Relaxed crystal structures

Y2Zn3Si (Pmc21), relaxed in r2SCAN:
{"group": "Pmc2_1", "cell": {"a": 4.305, "b": 7.457, "c": 7.287}, "sites": [["Y", "2a", 0, 0.0093, 0], ["Y", "2b", 0.5, 0.4905, 0.0009], ["Zn", "2a", 0, 0.335, 0.2949], ["Zn", "2a", 0, 0.3331, 0.7146], ["Zn", "2b", 0.5, 0.1671, 0.7537], ["Si", "2b", 0.5, 0.1656, 0.2397]]}

Sc2Cd3Si (Pmc21), relaxed in r2SCAN:
{"group": "Pmc2_1", "cell": {"a": 4.522, "b": 7.917, "c": 6.927}, "sites": [["Sc", "2a", 0, 0.0001, 0.0158], ["Sc", "2b", 0.5, 0.4972, 0], ["Cd", "2a", 0, 0.3245, 0.2954], ["Cd", "2a", 0, 0.336, 0.7143], ["Cd", "2b", 0.5, 0.1564, 0.7952], ["Si", "2b", 0.5, 0.1669, 0.2037]]}

Sc2Zn3Si (Pmc21), relaxed in r2SCAN:
{"group": "Pmc2_1", "cell": {"a": 4.195, "b": 7.309, "c": 6.591}, "sites": [["Sc", "2a", 0, -0.0063, 0], ["Sc", "2b", 0.5, 0.5044, -0.0016], ["Zn", "2a", 0, 0.3347, 0.2897], ["Zn", "2a", 0, 0.3331, 0.714], ["Zn", "2b", 0.5, 0.1669, 0.7896], ["Si", "2b", 0.5, 0.1654, 0.216]]}

Y2Zn3Ge (Pmc21), relaxed in r2SCAN:
{"group": "Pmc2_1", "cell": {"a": 4.343, "b": 7.538, "c": 7.267}, "sites": [["Y", "2a", 0, 0.0048, 0], ["Y", "2b", 0.5, 0.4931, 0.0031], ["Zn", "2a", 0, 0.3403, 0.3004], ["Zn", "2a", 0, 0.3323, 0.714], ["Zn", "2b", 0.5, 0.1723, 0.7607], ["Ge", "2b", 0.5, 0.1647, 0.2311]]}

Y2Cd3Si (Pmc21), relaxed in r2SCAN:
{"group": "Pmc2_1", "cell": {"a": 4.646, "b": 8.082, "c": 7.388}, "sites": [["Y", "2a", 0, 0.0051, 0.0105], ["Y", "2b", 0.5, 0.4922, 0], ["Cd", "2a", 0, 0.3271, 0.2984], ["Cd", "2a", 0, 0.3347, 0.7104], ["Cd", "2b", 0.5, 0.1586, 0.7804], ["Si", "2b", 0.5, 0.1667, 0.2094]]}

Sc2Zn3Ge (Pmc21), relaxed in r2SCAN:
{"group": "Pmc2_1", "cell": {"a": 4.23, "b": 7.359, "c": 6.639}, "sites": [["Sc", "2a", 0, -0.0058, 0], ["Sc", "2b", 0.5, 0.5038, 0.002], ["Zn", "2a", 0, 0.3399, 0.2983], ["Zn", "2a", 0, 0.3321, 0.7134], ["Zn", "2b", 0.5, 0.1721, 0.7865], ["Ge", "2b", 0.5, 0.1649, 0.2139]]}
